Relaxed surfaces of Ti2ZrN (P63/mmc)

Miller indices refer to the conventional cell with roughly a = 3.0 Å, c = 14.9 Å. A slab's termination, or an adsorbate's site, needn't be the most stable one. Unless it was free, the lattice is the bulk crystal's, which may come from another functional.

A (20-21) slab (16 N, 32 Ti and 16 Zr atoms), relaxed in r2SCAN with the first 28 atoms held:
64
Lattice="3.0274 0 0 1.5137 30.3531 0 0 0 27.18" pbc="T T F"
Ti 1.514 28.604 11.418
Zr 1.514 10.769 11.626
N 3.027 22.142 11.735
Zr 3.027 3.162 11.844
Ti 1.514 15.68 12.052
Ti 3.027 8.073 12.27
N 3.027 29.674 12.388
Ti 1.514 20.922 12.506
Ti 3.027 13.315 12.724
Zr 1.514 25.832 12.932
N 1.514 6.852 13.041
Zr 3.027 18.225 13.15
Ti 3.027 0.39 13.358
Ti 3.027 23.136 13.576
N 1.514 14.384 13.694
Ti 3.027 5.632 13.812
Ti 3.027 28.378 14.03
Zr 3.027 10.543 14.238
N 1.514 21.916 14.347
Zr 1.514 2.935 14.456
Ti 3.027 15.453 14.664
Ti 1.514 7.846 14.882
N 1.514 29.447 15
Ti 3.027 20.695 15.118
Ti 1.514 13.088 15.336
Zr 3.027 25.606 15.544
N 3.027 6.626 15.653
Zr 1.514 17.999 15.762
Zr 1.514 26.323 7.558
Ti 3.027 13.705 7.76
N 1.514 14.83 8.444
Ti 3.027 23.68 8.535
Ti 3.027 28.775 8.942
Zr 3.027 11.059 8.972
N 1.514 22.427 9.067
Ti 3.027 15.803 9.481
N 1.514 29.912 9.686
Ti 1.514 8.346 9.861
Ti 3.027 21.284 9.914
Zr 3.027 26.112 10.075
Ti 1.514 13.452 10.154
N 3.027 7.087 10.35
Zr 1.514 18.441 10.602
Ti 1.514 0.527 10.741
Ti 1.514 23.421 11.023
N 3.027 14.594 11.112
Ti 1.514 5.948 11.209
Ti 1.514 0.229 15.922
Ti 1.514 22.803 16.189
Ti 1.514 5.357 16.373
N 3.027 14.149 16.351
Ti 1.514 28.284 16.65
Zr 1.514 10.171 16.801
N 3.027 21.656 17.048
Ti 1.514 15.287 17.092
Zr 3.027 2.715 17.318
Ti 3.027 7.565 17.439
Ti 1.514 20.39 17.552
N 3.027 29.273 17.68
N 1.514 6.396 18.304
Zr 3.027 17.732 18.311
Ti 3.027 0.062 18.419
Ti 3.027 5.161 18.858
Zr 1.514 2.517 19.837
